Relaxed structures: Zn0.4375Cd0.5625Se/Zn0.0625Mg0.9375Se on InP(001)

Each layer is strained to the substrate's lattice, and an alloy is one quasirandom cell.

A superlattice of the two layers (Cd14Mg22Se48Zn12), relaxed in r2SCAN:
96
Lattice="8.3226 0 0 0 8.3226 0 0 0 35.6933" pbc="T T T"
Zn 0.025 0.023 0.653
Cd 4.131 0.017 0.654
Zn 0.023 4.137 0.673
Cd 4.127 4.137 0.674
Se 6.35 0 2.061
Se 6.354 4.163 2.099
Se 1.968 0.094 2.156
Se 1.956 4.054 2.197
Zn 2.005 2.051 3.644
Cd 6.289 2.063 3.689
Cd 2.023 6.253 3.672
Cd 6.308 6.261 3.687
Se 4.022 2.075 5.052
Se 0.12 1.958 5.218
Se 4.16 6.239 5.206
Se 0.007 6.355 5.366
Cd 0.035 4.111 6.731
Cd 4.095 4.106 6.747
Zn 0.034 0.039 6.765
Cd 4.104 0.048 6.755
Se 6.349 0.122 8.175
Se 1.951 0.001 8.308
Se 6.241 4.044 8.276
Se 2.049 4.162 8.41
Zn 2.017 2.056 9.694
Zn 6.311 2.056 9.685
Zn 2.007 6.267 9.704
Cd 6.309 6.271 9.692
Se 4.162 2.052 10.913
Se 4.041 6.252 11.045
Se 0.002 2.075 11.145
Se 0.115 6.243 11.274
Zn 0.032 0.039 12.572
Cd 4.106 0.042 12.593
Zn 0.03 4.119 12.574
Cd 4.1 4.103 12.563
Se 6.348 0.008 13.964
Se 6.34 4.155 13.967
Se 1.953 0.121 14.107
Se 1.952 4.024 14.115
Zn 2.004 2.06 15.61
Cd 6.282 2.075 15.59
Cd 2.027 6.242 15.558
Cd 6.305 6.25 15.564
Se 4.042 2.083 17.005
Se 4.166 6.239 17.1
Se 0.089 2.029 17.159
Se 0.004 6.3 17.25
Mg 4.147 0.024 18.53
Mg 4.141 4.138 18.538
Zn 0.026 0.026 18.605
Mg 0.018 4.144 18.613
Se 2.051 0.011 20.024
Se 6.284 0.029 19.979
Se 6.221 4.145 20.031
Se 2.102 4.159 20.075
Mg 2.08 2.075 21.542
Mg 6.252 2.076 21.526
Mg 2.08 6.257 21.527
Mg 6.252 6.259 21.486
Se 0 2.086 23.027
Se 4.171 2.081 23.018
Se 8.316 6.245 23.007
Se 4.178 6.25 22.999
Mg 0.003 -0.001 24.505
Mg 4.17 -0.001 24.502
Mg 0.003 4.17 24.512
Mg 4.17 4.17 24.51
Se 2.089 0.002 25.986
Se 6.246 0.003 25.99
Se 2.083 4.165 26.009
Se 6.252 4.165 26.014
Mg 2.085 2.069 27.495
Mg 6.251 2.069 27.495
Mg 2.086 6.258 27.493
Mg 6.251 6.259 27.493
Se 0.005 2.024 28.996
Se 4.17 2.083 28.98
Se 4.169 6.244 28.974
Se 0.006 6.299 28.988
Mg 0.002 4.166 30.417
Zn 0.006 8.318 30.419
Mg 4.174 4.167 30.467
Mg 4.175 8.321 30.463
Se 2.061 4.169 31.91
Se 6.277 4.175 31.93
Se 2.008 8.317 31.863
Se 6.334 8.31 31.881
Mg 2.019 2.073 33.362
Mg 6.317 2.073 33.376
Mg 2.023 6.25 33.386
Mg 6.324 6.251 33.425
Se 4.161 2.078 34.72
Se 4.154 6.238 34.767
Se 0.013 2.084 34.963
Se 0.035 6.237 35.012
